Relaxed crystal structures

Sc2MnCo (Fm-3m), relaxed in r2SCAN:
{"group": "Fm-3m", "cell": {"a": 6.54}, "sites": [["Sc", "8c", 0.25, 0.25, 0.25], ["Mn", "4a", 0, 0, 0], ["Co", "4b", 0.5, 0.5, 0.5]]}

Sc2MnCo (I4/mmm), relaxed in PBE:
{"group": "I4/mmm", "cell": {"a": 4.61, "c": 6.17}, "sites": [["Sc", "4d", 0, 0.5, 0.25], ["Mn", "2a", 0, 0, 0], ["Co", "2b", 0, 0, 0.5]]}

Sc2MnCo2Ni (C2/m), relaxed in r2SCAN:
{"group": "C2/m", "cell": {"a": 8.521, "b": 4.863, "c": 4.901, "beta": 122.86}, "sites": [["Sc", "4i", 0.3738, 0, 0.6243], ["Mn", "2a", 0, 0, 0], ["Co", "4e", 0.25, 0.25, 0], ["Ni", "2c", 0, 0, 0.5]]}
